Relaxed surfaces of TlEu6Ag3Te14 (P63/mcm)

Miller indices refer to the conventional cell with roughly a = 13.9 Å, c = 9.1 Å. A slab's termination, or an adsorbate's site, needn't be the most stable one. Unless it was free, the lattice is the bulk crystal's, which may come from another functional.

A (10-11) slab (12 Ag, 24 Eu, 56 Te and 4 Tl atoms, net moment 0.1 μB), relaxed in r2SCAN+rVV10 with the first 37 atoms held:
96
Lattice="13.7036 0 0 6.8518 14.9901 0 0 0 29.8808" pbc="T T F"
Te 11.387 8.656 12.378
Te 6.852 8.726 12.563
Te 16.02 8.887 12.679
Eu 6.706 12.096 12.855
Te 10.182 11.823 13.066
Ag 2.756 4.196 13.168
Te 6.659 4.196 13.168
Te 11.046 4.196 13.168
Te 17.033 11.559 13.269
Eu 13.558 11.285 13.48
Te 9.169 14.494 13.656
Te 13.704 14.655 13.772
Te 18.239 14.726 13.957
Ag 12.326 2.307 14.625
Te 1.329 2.374 14.573
Eu 8.935 2.149 14.747
Te 4.634 5.478 14.83
Eu 4.623 1.95 14.901
Tl 13.704 5.594 14.98
Te 9.07 5.71 15.13
Eu 9.081 9.239 15.059
Eu 4.768 9.039 15.214
Ag 15.081 8.882 15.335
Te 12.375 8.815 15.387
Te 16.02 11.453 16.003
Te 6.852 11.524 16.188
Te 11.387 11.685 16.304
Eu 6.997 14.893 16.48
Te 17.226 14.62 16.691
Te 7.044 6.993 16.793
Ag 10.948 6.993 16.793
Te 16.361 6.993 16.793
Te 10.374 14.356 16.894
Eu 13.849 14.083 17.105
Te 11.387 2.301 17.281
Te 6.852 2.463 17.397
Te 2.317 2.533 17.582
Tl 13.617 0.17 7.922
Te 9.116 0.351 7.924
Te 12.452 3.228 7.891
Eu 9.256 3.731 8.375
Te 16.358 5.988 8.399
Eu 4.771 3.774 8.489
Ag 15.083 3.593 8.641
Te 11.401 6.137 8.93
Te 17.57 9.109 9.039
Te 2.898 1.238 9.052
Te 6.997 5.994 9.115
Te 7.044 1.378 9.487
Eu 7.039 9.384 9.5
Ag 11.136 1.508 9.591
Te 10.347 8.743 9.621
Te 18.498 11.681 9.846
Eu 14.34 8.548 9.875
Te 13.73 11.853 10.361
Te 9.08 12.025 10.437
Ag 8.386 14.774 10.918
Eu 16.079 13.951 11.067
Eu 11.697 14.269 11.137
Te 19.369 14.684 11.055
Eu 4.445 6.649 11.238
Tl 13.738 2.855 11.259
Te 9.174 2.676 11.396
Te 4.676 2.834 11.546
Ag 12.314 6.043 11.537
Eu 8.991 6.343 11.65
Te 14.986 6.102 11.947
Te 12.411 5.083 18.024
Eu 4.709 4.856 18.328
Ag 15.089 5.141 18.417
Te 9.07 8.36 18.451
Te 4.568 8.509 18.556
Eu 9.242 4.553 18.719
Tl 13.692 8.396 18.75
Eu 8.888 11.892 18.813
Te 14.951 11.496 18.856
Eu 18.215 12.192 18.884
Ag 12.241 11.419 19.045
Te 11.481 14.111 19.502
Te 6.84 14.315 19.59
Te 15.809 14.514 20
Eu 13.096 2.632 20.082
Te 3.37 2.462 20.295
Ag 16.256 9.699 20.394
Eu 6.655 1.785 20.451
Te 6.682 9.801 20.46
Te 10.838 9.84 20.749
Te 9.842 2.084 20.872
Te 6.708 5.189 20.857
Te 15.975 5.147 21.036
Ag 12.33 7.519 21.298
Eu 8.939 7.393 21.497
Te 11.036 5.152 21.58
Eu 4.455 7.472 21.584
Te 14.97 7.882 21.974
Te 18.309 10.829 22.016

A (10-11) slab (12 Ag, 24 Eu, 56 Te and 4 Tl atoms, net moment 0.2 μB), relaxed in r2SCAN+rVV10 with the first 37 atoms held:
96
Lattice="13.7036 0 0 6.8518 14.9901 0 0 0 29.877" pbc="T T F"
Te 11.387 8.656 12.529
Te 6.852 8.726 12.714
Te 16.02 8.887 12.829
Eu 6.706 12.096 13.005
Te 10.182 11.823 13.216
Ag 2.756 4.196 13.318
Te 6.659 4.196 13.318
Te 11.046 4.196 13.318
Te 17.033 11.559 13.42
Eu 13.558 11.285 13.631
Te 9.169 14.494 13.807
Te 13.704 14.655 13.922
Te 18.239 14.726 14.107
Te 1.329 2.374 14.724
Ag 12.326 2.307 14.776
Eu 8.935 2.149 14.897
Te 4.634 5.478 14.98
Eu 4.623 1.95 15.051
Tl 13.704 5.594 15.13
Eu 9.081 9.239 15.21
Te 9.07 5.71 15.281
Eu 4.768 9.039 15.364
Te 12.375 8.815 15.537
Ag 15.081 8.882 15.485
Te 16.02 11.453 16.154
Te 6.852 11.524 16.339
Te 11.387 11.685 16.454
Eu 6.997 14.893 16.63
Te 17.226 14.62 16.841
Te 7.044 6.993 16.943
Ag 10.948 6.993 16.943
Te 16.361 6.993 16.943
Te 10.374 14.356 17.045
Eu 13.849 14.083 17.256
Te 11.387 2.301 17.432
Te 6.852 2.463 17.547
Te 2.317 2.533 17.732
Te 12.28 3.203 7.933
Te 11.316 14.805 7.965
Te 8.985 0.275 8.051
Tl 20.026 13.853 8.195
Eu 9.145 3.695 8.519
Te 2.746 5.951 8.608
Eu 11.227 11.591 8.571
Eu 4.692 3.527 8.658
Ag 14.664 4.015 8.806
Te 11.425 5.996 8.934
Te 2.363 1.329 9.079
Te 17.478 9.082 9.144
Te 6.911 5.903 9.275
Ag 11.09 1.426 9.611
Eu 6.929 9.39 9.63
Te 10.255 8.709 9.682
Te 7.073 1.339 9.791
Te 8.527 12.192 9.896
Te 18.27 11.652 10.048
Eu 14.367 8.362 10.054
Te 13.715 11.817 10.434
Ag 8.331 14.737 11.139
Te 19.276 14.717 11.231
Eu 16.028 14.033 11.304
Eu 11.56 14.313 11.365
Te 9.154 2.59 11.507
Tl 13.626 2.846 11.476
Eu 4.45 6.596 11.454
Ag 12.237 6.032 11.584
Te 4.635 2.816 11.751
Eu 8.954 6.315 11.787
Te 14.896 6.083 12.233
Te 9.083 8.408 18.439
Te 12.345 5.228 18.459
Ag 15.078 5.159 18.555
Eu 9.082 4.537 18.666
Eu 4.634 5.025 18.828
Tl 13.618 8.522 18.821
Eu 18.281 12.114 18.836
Te 4.801 8.678 18.94
Eu 8.844 11.817 18.971
Ag 12.268 11.393 19.128
Te 15.042 11.503 19.146
Te 11.523 14.119 19.627
Te 6.853 14.285 19.706
Eu 13.497 2.505 20.117
Te 15.915 14.532 20.151
Ag 16.213 9.277 20.302
Te 3.367 2.392 20.431
Eu 6.751 1.81 20.609
Te 6.411 10.214 20.741
Te 9.977 2.112 20.906
Te 6.921 5.046 20.997
Te 10.732 10.057 21.007
Te 11.224 5.309 21.06
Te 15.816 5.145 21.201
Eu 8.494 7.764 21.397
Ag 12.225 7.844 21.433
Te 14.863 7.763 22.036

A (0001) slab (12 Ag, 24 Eu, 56 Te and 4 Tl atoms, net moment 1.1 μB), relaxed in r2SCAN+rVV10 with the first 57 atoms held:
96
Lattice="13.7036 0 0 -6.8518 11.8677 0 0 0 33.5852" pbc="T T F"
Te 9.07 0 12.119
Te 2.317 4.013 12.119
Te -4.535 7.855 12.119
Tl 0 0 12.309
Te 6.852 3.956 12.309
Te 0 7.912 12.309
Te 4.634 0 12.499
Te -2.317 4.013 12.499
Te 4.535 7.855 12.499
Ag 2.756 0 14.598
Te 6.659 0 14.598
Te 11.046 0 14.598
Te 1.329 2.301 14.598
Ag -1.378 2.386 14.598
Eu 8.935 2.585 14.598
Eu 4.623 2.837 14.598
Eu 0.146 5.422 14.598
Te -3.33 5.767 14.598
Te 3.522 6.1 14.598
Eu 6.997 6.446 14.598
Eu -2.229 9.031 14.598
Eu 2.084 9.283 14.598
Ag 5.474 9.481 14.598
Te -5.523 9.566 14.598
Te 4.634 0 16.698
Te -2.317 4.013 16.698
Te 4.535 7.855 16.698
Tl 0 0 16.888
Te 6.852 3.956 16.888
Te 0 7.912 16.888
Te 9.07 0 17.077
Te 2.317 4.013 17.077
Te -4.535 7.855 17.077
Te 2.657 0 19.177
Te 7.044 0 19.177
Ag 10.948 0 19.177
Te -1.329 2.301 19.177
Ag 1.378 2.386 19.177
Eu 4.768 2.585 19.177
Eu 9.081 2.837 19.177
Eu -0.146 5.422 19.177
Te 3.33 5.767 19.177
Te -3.522 6.1 19.177
Eu 6.706 6.446 19.177
Eu 2.229 9.031 19.177
Eu -2.084 9.283 19.177
Ag -5.474 9.481 19.177
Te 5.523 9.566 19.177
Te 9.07 0 21.276
Te 2.317 4.013 21.276
Te -4.535 7.855 21.276
Tl 0 0 21.466
Te 6.852 3.956 21.466
Te 0 7.912 21.466
Te 4.634 0 21.656
Te -2.317 4.013 21.656
Te 4.535 7.855 21.656
Tl 0 0 8.024
Te 8.986 0 8.063
Te 6.852 3.956 8.149
Te 2.359 4.086 8.063
Te -4.493 7.782 8.063
Te 0 7.912 8.149
Te 2.821 0 9.874
Te -1.41 2.443 9.874
Te 5.442 9.425 9.874
Te 6.961 0 9.966
Ag 11.041 0 10.043
Ag 1.331 2.306 10.043
Eu 4.739 2.715 10.048
Eu 8.983 2.747 10.048
Eu -0.018 5.462 10.047
Te 3.371 5.839 9.966
Te -3.48 6.028 9.966
Eu 6.833 6.406 10.048
Eu 2.131 9.121 10.047
Eu -2.113 9.152 10.047
Ag -5.52 9.562 10.043
Eu 4.553 2.593 23.515
Eu 9.181 2.647 23.515
Eu -0.027 5.241 23.52
Eu 6.821 6.628 23.515
Eu 2.326 9.223 23.52
Eu -2.299 9.271 23.52
Ag 2.602 -0.001 23.65
Ag -1.3 2.254 23.65
Ag 5.55 9.615 23.65
Te 10.926 0.001 23.962
Te 1.389 2.405 23.962
Te -5.464 9.462 23.962
Te 6.916 0.002 24.082
Te 3.396 5.877 24.082
Te 10.244 5.988 24.082
Te 4.668 -0.001 25.738
Te -2.333 4.043 25.738
Te 4.517 7.826 25.738

A (11-21) slab (12 Ag, 24 Eu, 56 Te and 4 Tl atoms), relaxed in r2SCAN+rVV10 with the first 37 atoms held:
96
Lattice="16.4818 0 0 -0.6088 16.4706 0 0 0 25.9052" pbc="T T F"
Ag 11.804 8.809 11.049
Ag 8.367 12.121 11.049
Eu 12.545 0.003 11.194
Eu -0.46 12.536 11.194
Te 5.864 6.085 11.537
Te 3.665 3.803 11.634
Te 14.532 9.296 11.555
Te 8.753 14.866 11.555
Te 1.656 1.719 11.998
Te 9.737 1.793 12.075
Te 1.432 9.797 12.075
Eu 13.356 6.046 12.269
Eu 5.548 13.571 12.269
Te 15.15 15.72 12.443
Te 10.062 4.658 12.522
Te 4.283 10.227 12.522
Ag 13.202 13.699 12.689
Eu 6.848 3.381 13.227
Eu 3.125 6.968 13.227
Te 10.618 7.701 13.216
Te 7.303 10.895 13.216
Te 5.697 0.211 13.524
Te 0 5.701 13.524
Tl 10.785 11.191 13.524
Eu 15.331 2.531 13.821
Te 14.266 11.487 13.831
Te 10.952 14.681 13.831
Eu 1.963 15.414 13.821
Ag 8.367 8.682 14.359
Te 12.117 1.254 14.526
Te 0.805 12.155 14.526
Te 6.42 6.662 14.605
Eu 16.021 8.811 14.779
Eu 8.214 16.336 14.779
Te 12.441 4.118 14.972
Te 4.04 4.193 15.049
Te 3.656 12.585 14.972
Te 5.673 2.36 7.756
Te 2.149 5.756 7.756
Tl 5.697 5.912 8.032
Te 11.623 0.592 8.181
Eu 14.679 1.571 8.233
Te 9.264 6.14 8.171
Te 5.793 9.484 8.171
Te 0.162 11.637 8.181
Eu 1.027 14.728 8.233
Eu 13.693 10.095 8.632
Eu 9.583 14.056 8.632
Ag 3.477 3.608 8.746
Te 1.445 1.499 8.754
Te 12.092 6.721 9.034
Te 6.271 12.333 9.034
Te 14.665 15.217 9.364
Eu 10.82 3.556 9.486
Te 15.079 7.192 9.538
Eu 3.154 10.944 9.486
Te 6.63 15.334 9.538
Te 10.511 10.906 9.625
Te 12.624 13.1 9.783
Te 7.554 2.356 9.904
Te 2.075 7.636 9.903
Tl 8.175 8.482 10.264
Eu 4.634 0.819 10.419
Eu 0.647 4.661 10.418
Ag 8.167 5.105 10.444
Ag 4.8 8.35 10.445
Te 13.991 3.121 10.863
Te 2.603 14.097 10.864
Te 1.953 2.026 14.928
Te 15.488 16.071 15.268
Te 12.829 7.452 15.373
Te 6.972 13.096 15.374
Eu 9.471 5.949 15.708
Eu 5.595 9.684 15.708
Ag 13 10.205 15.976
Ag 9.717 13.368 15.975
Te 8.163 2.884 16.144
Te 2.58 8.263 16.144
Tl 12.967 13.455 16.345
Eu 5.133 1.3 16.529
Ag 14.099 1.262 16.462
Eu 1.11 5.177 16.529
Ag 0.741 14.136 16.462
Te 8.687 9.014 17.137
Te 10.806 11.213 17.174
Eu 11.013 2.24 17.269
Eu 1.831 11.088 17.269
Te 6.638 6.888 17.434
Te 15.031 7.138 17.49
Te 6.578 15.285 17.49
Ag 1.577 1.636 17.807
Te 15.634 3.002 17.816
Te 15.329 9.913 17.758
Te 2.423 15.734 17.816
Te 9.341 15.685 17.759
Te 3.799 3.942 17.859
